Relaxed surfaces of W4Mo (I4/m)

Miller indices refer to the conventional cell with roughly a = 7.1 Å, c = 3.2 Å. A slab's termination, or an adsorbate's site, needn't be the most stable one. Unless it was free, the lattice is the bulk crystal's, which may come from another functional.

A (312) slab (8 Mo and 32 W atoms), relaxed in r2SCAN:
40
Lattice="5.249 0 0 -1.9078 11.6881 0 0 0 23.7862" pbc="T T F"
Mo -0.437 5.001 7.525
W 2.417 0.329 7.555
W 1.01 2.668 7.554
W 3.374 7.335 7.566
W 1.955 9.675 7.562
W 3.83 2.316 8.649
W 0.962 6.99 8.646
W -0.461 9.331 8.646
Mo -1.894 11.669 8.64
W 2.405 4.654 8.65
W -0.017 4.317 9.942
Mo 3.801 6.649 9.947
W 1.417 1.978 9.955
W 2.37 8.987 9.958
W 0.938 11.327 9.956
Mo 4.293 1.567 11.218
W 2.859 3.906 11.217
W 1.429 6.239 11.223
W -0.008 8.577 11.219
W -1.435 10.921 11.22
W 1.918 1.162 12.567
W 0.481 3.5 12.563
W -0.949 5.833 12.569
Mo 2.867 8.172 12.568
W 1.438 10.506 12.566
W 4.789 0.752 13.828
Mo 3.359 3.089 13.839
W 1.927 5.422 13.844
W 0.494 7.761 13.831
W -0.935 10.1 13.83
W 2.371 0.407 15.14
W 0.948 2.748 15.14
W -0.495 5.085 15.136
W 3.329 7.422 15.138
Mo 1.897 9.757 15.146
W 5.204 0.063 16.224
W 3.785 2.404 16.22
W 0.901 7.071 16.233
W -0.507 9.409 16.231
Mo 2.348 4.737 16.262

A (141) slab (7 Mo and 28 W atoms), relaxed in r2SCAN:
35
Lattice="6.8979 0 0 -1.4537 7.6157 0 0 0 25.0019" pbc="T T F"
W 5.402 3.648 7.578
W 5.024 1.05 7.885
Mo 3.215 5.912 8.073
W 2.926 3.25 8.365
W 2.543 0.551 8.669
W 0.771 5.425 8.916
W 0.356 2.71 9.154
Mo 5.436 7.61 9.466
W 5.09 4.92 9.753
W 4.712 2.203 10.116
W 2.901 7.12 10.385
W 2.54 4.416 10.693
Mo 2.171 1.705 10.98
W 0.355 6.622 11.281
W -0.005 3.921 11.585
W 6.548 1.221 11.889
W 4.722 6.152 12.207
Mo 4.355 3.461 12.501
W 3.988 0.77 12.795
W 2.163 5.702 13.113
W 1.817 3.001 13.416
W 1.457 0.301 13.72
Mo -0.358 5.217 14.022
W 6.171 2.506 14.309
W 4.356 7.418 14.617
W 3.998 4.719 14.886
W 3.621 2.002 15.249
Mo 1.821 6.928 15.536
W 1.457 4.212 15.848
W 1.042 1.497 16.086
W -0.731 6.371 16.333
W 5.785 3.673 16.637
Mo 5.495 1.01 16.929
W 3.687 5.873 17.117
W 3.309 3.275 17.424

A (100) slab (8 Mo and 32 W atoms), relaxed in r2SCAN:
40
Lattice="6.329 0 0 0 7.078 0 0 0 28.8959" pbc="T T F"
Mo 0 6.966 7.599
W 1.567 4.96 8.215
W 4.762 4.96 8.215
W 0 2.916 8.803
W 3.165 2.869 8.86
W 1.579 0.706 9.454
W 4.75 0.706 9.454
W 0 5.642 10.244
W 3.165 5.686 10.202
Mo 1.586 3.52 10.914
Mo 4.743 3.52 10.914
W 0 1.403 11.578
W 3.165 1.399 11.635
W 1.583 6.366 12.334
W 4.746 6.366 12.334
W 0 4.229 13.044
W 3.165 4.248 13.028
W 1.584 2.122 13.739
W 4.745 2.122 13.739
Mo 0 0.01 14.429
Mo 3.165 7.068 14.467
W 1.58 4.956 15.157
W 4.749 4.956 15.157
W 0 2.83 15.868
W 3.165 2.849 15.852
W 1.581 0.712 16.562
W 4.748 0.712 16.562
W 0 5.678 17.261
W 3.165 5.675 17.318
Mo 1.578 3.558 17.982
Mo 4.751 3.558 17.982
W 0 1.392 18.694
W 3.165 1.436 18.652
W 1.585 6.372 19.441
W 4.744 6.372 19.441
W 0 4.209 20.036
W 3.165 4.162 20.093
W 1.597 2.118 20.681
W 4.732 2.118 20.681
Mo 3.165 0.112 21.297
